Relaxed structures: Fddd InOF(101) on Pnma SrH2(011)

1 cell of InOF(101) on 1 of SrH2(011), with [10-1] along [100]; the film is strained by +1.8% and −1.9% in the plane and +0.3% along its normal. The learned potential PET-MAD placed the film on the substrate, for up to three pairs of terminations. DFT then relaxed up to 6 Å on each side of the interface, with the rest of the substrate held and the rest of the film rigid, and the same atoms of each slab alone.

The interface (28 F, 48 H, 28 In, 28 O and 24 Sr atoms), relaxed in r2SCAN+rVV10:
156
Lattice="6.319 0 0 0 8.2324 0 0 0 53.76" pbc="T T F"
H 5.836 2.385 6.918
H 3.638 6.491 6.925
H 2.193 0.653 7.432
H 0.97 4.77 7.429
Sr 4.6 0.452 7.646
Sr 4.883 4.569 7.646
Sr 1.482 2.668 8.502
Sr 1.68 6.785 8.503
H 3.88 2.554 8.627
H 5.601 6.673 8.624
H 0.037 0.945 9.589
H 3.123 5.06 9.583
H 3.378 0.003 10.015
H 6.098 4.12 10.008
H 2.19 2.518 10.847
H 0.97 6.633 10.847
Sr 4.618 2.261 10.972
Sr 4.86 6.378 10.972
Sr 1.513 0.488 11.927
Sr 1.646 4.605 11.927
H 5.398 0.221 12.068
H 4.08 4.337 12.068
H 0.169 2.73 12.913
H 2.991 6.846 12.913
H 3.328 1.803 13.4
H 6.15 5.919 13.4
H 0.921 0.196 14.245
H 2.239 4.312 14.245
Sr 4.673 4.045 14.386
Sr 4.806 8.161 14.386
Sr 1.513 2.272 15.318
Sr 1.646 6.388 15.318
H 5.398 2.004 15.459
H 4.08 6.12 15.459
H 2.991 0.397 16.304
H 0.169 4.513 16.304
H 3.328 3.586 16.791
H 6.15 7.702 16.791
H 0.921 1.979 17.637
H 2.239 6.095 17.637
Sr 4.806 1.712 17.777
Sr 4.673 5.828 17.777
Sr 1.513 4.055 18.709
Sr 1.646 8.171 18.709
H 5.398 3.787 18.85
H 4.08 7.904 18.85
H 2.991 2.18 19.695
H 0.169 6.296 19.695
H 6.15 1.253 20.183
H 3.328 5.369 20.183
H 2.266 7.886 20.988
H 0.926 3.77 21.054
Sr 4.81 3.536 21.199
Sr 4.676 7.635 21.162
Sr 1.672 1.698 22.04
Sr 1.482 5.892 22.061
H 4.084 1.483 22.236
H 5.367 5.616 22.279
H 0.221 8.154 22.934
H 3.024 3.986 23.126
H 3.285 7.23 23.517
H 6.076 3.018 23.578
H 0.758 5.556 24.325
H 2.325 1.424 24.429
Sr 4.71 1.167 24.541
Sr 4.731 5.492 24.718
Sr 1.61 3.539 25.176
H 5.621 7.509 25.242
Sr 1.523 7.588 25.428
F 2.67 5.542 26.022
H 0.279 1.558 26.25
H 4.155 3.13 26.203
H 3.747 7.94 26.44
O 5.256 5.531 27.301
O 1.748 3.411 27.52
F 1.748 8.122 27.881
In 3.837 3.837 27.951
In 3.949 7.131 28.03
In 0.64 1.73 28.112
F 5.265 0.537 28.368
In 0.673 4.996 28.398
O 5.682 3.371 28.928
O 2.733 5.515 28.854
F 3.246 2.233 29.364
F 0.113 6.606 29.582
O 0.755 1.409 30.235
O 3.876 7.555 30.192
F 1.109 4.493 30.797
In 2.716 0.982 30.98
In 5.838 3.03 31
In 2.746 5.924 30.979
In 5.86 8.014 30.998
F 4.219 4.403 31.075
O 4.674 1.396 31.79
O 1.532 7.561 31.785
F 2.161 2.432 32.433
F 5.315 6.547 32.432
O 5.935 3.458 33.093
O 2.776 5.519 33.095
F 0.018 0.375 33.88
F 3.177 0.371 33.887
In 4.756 1.795 33.886
In 1.596 3.861 33.888
In 4.756 5.117 33.887
In 1.597 7.182 33.886
O 3.578 3.456 34.678
O 0.417 5.521 34.678
F 1.032 2.431 35.341
F 4.197 6.548 35.342
O 4.812 1.403 36.004
O 1.652 7.574 36.002
In 0.473 1 36.796
In 3.633 3.066 36.795
F 2.054 4.491 36.789
F 5.213 4.487 36.796
In 0.473 5.911 36.795
In 3.632 7.977 36.797
O 2.453 1.405 37.587
O 5.614 7.572 37.587
F 3.067 6.547 38.249
F 6.233 2.432 38.251
O 3.688 3.458 38.911
O 0.529 5.519 38.913
F 0.93 0.371 39.705
F 4.09 0.375 39.698
In 2.509 1.795 39.704
In 5.668 3.861 39.706
In 2.509 5.117 39.705
In 5.669 7.182 39.704
O 1.331 3.456 40.496
O 4.489 5.521 40.496
F 5.103 2.431 41.158
F 1.95 6.548 41.16
O 2.55 1.387 41.821
O 5.727 7.581 41.812
F 6.251 4.566 42.535
In 4.534 0.982 42.576
In 1.411 3.065 42.633
F 2.967 4.495 42.606
In 4.572 5.916 42.583
In 1.395 7.96 42.631
O 0.203 1.398 43.399
O 3.378 7.598 43.478
F 3.987 2.405 44.029
F 0.723 6.744 44.209
O 4.682 5.481 44.596
O 1.513 3.437 44.802
In 3.511 3.936 45.44
In 0.178 1.837 45.463
In 3.574 7.121 45.591
In 0.288 5.194 45.659
F 4.823 0.559 45.808
F 1.806 0.557 45.907
O 2.339 5.575 46.247
O 5.433 3.437 46.261
F 5.322 6.435 46.855

The strained slab of Fddd InOF(101) alone (28 F, 28 In and 28 O atoms), relaxed in r2SCAN+rVV10:
84
Lattice="6.319 0 0 0 8.2324 0 0 0 33.6" pbc="T T F"
F 1.942 6.435 6.752
O 1.846 3.439 7.348
O 4.936 5.583 7.36
F 5.466 0.57 7.696
F 2.433 0.552 7.821
In 0.661 5.193 7.946
In 3.699 7.123 8.012
In 0.767 1.848 8.138
In 3.757 3.949 8.166
O 5.751 3.439 8.801
O 2.585 5.488 9.008
F 0.219 6.74 9.394
F 3.287 2.422 9.58
O 3.893 7.607 10.123
O 0.747 1.402 10.199
In 2.733 0.985 11.015
In 5.856 3.069 10.962
F 4.305 4.503 10.997
In 2.696 5.924 11.015
In 5.87 7.971 10.963
F 1.03 4.558 11.057
O 4.715 1.393 11.78
O 1.537 7.587 11.785
F 2.164 2.438 12.436
F 5.318 6.553 12.435
O 5.938 3.464 13.097
O 2.779 5.524 13.098
F 0.021 0.38 13.884
F 3.18 0.376 13.89
In 4.759 1.8 13.89
In 1.599 3.866 13.892
In 4.759 5.122 13.89
In 1.6 7.188 13.889
O 3.581 3.462 14.682
O 0.42 5.527 14.681
F 1.034 2.436 15.344
F 4.2 6.554 15.345
O 4.815 1.408 16.007
O 1.655 7.58 16.006
In 0.476 1.006 16.799
In 3.636 3.072 16.798
F 2.057 4.496 16.793
F 5.216 4.492 16.799
In 0.476 5.917 16.799
In 3.635 7.983 16.8
O 2.456 1.41 17.59
O 5.617 7.578 17.591
F 6.236 2.438 18.254
F 3.07 6.553 18.253
O 3.691 3.464 18.914
O 0.532 5.524 18.916
F 0.933 0.376 19.708
F 4.093 0.38 19.702
In 2.512 1.8 19.708
In 5.671 3.866 19.709
In 2.512 5.122 19.708
In 5.672 7.188 19.707
O 1.334 3.462 20.5
O 4.492 5.527 20.499
F 5.106 2.436 21.162
F 1.953 6.554 21.163
O 2.553 1.393 21.824
O 5.73 7.587 21.815
F 6.254 4.572 22.539
In 4.537 0.988 22.579
In 1.414 3.071 22.637
F 2.97 4.5 22.609
In 4.575 5.921 22.586
In 1.398 7.966 22.634
O 0.206 1.403 23.402
O 3.381 7.604 23.482
F 3.99 2.411 24.032
F 0.726 6.75 24.212
O 4.685 5.486 24.6
O 1.516 3.442 24.805
In 3.514 3.941 25.444
In 0.181 1.843 25.466
In 3.577 7.127 25.595
In 0.291 5.199 25.663
F 4.826 0.564 25.811
F 1.809 0.562 25.911
O 2.342 5.581 26.25
O 5.436 3.442 26.265
F 5.325 6.441 26.859
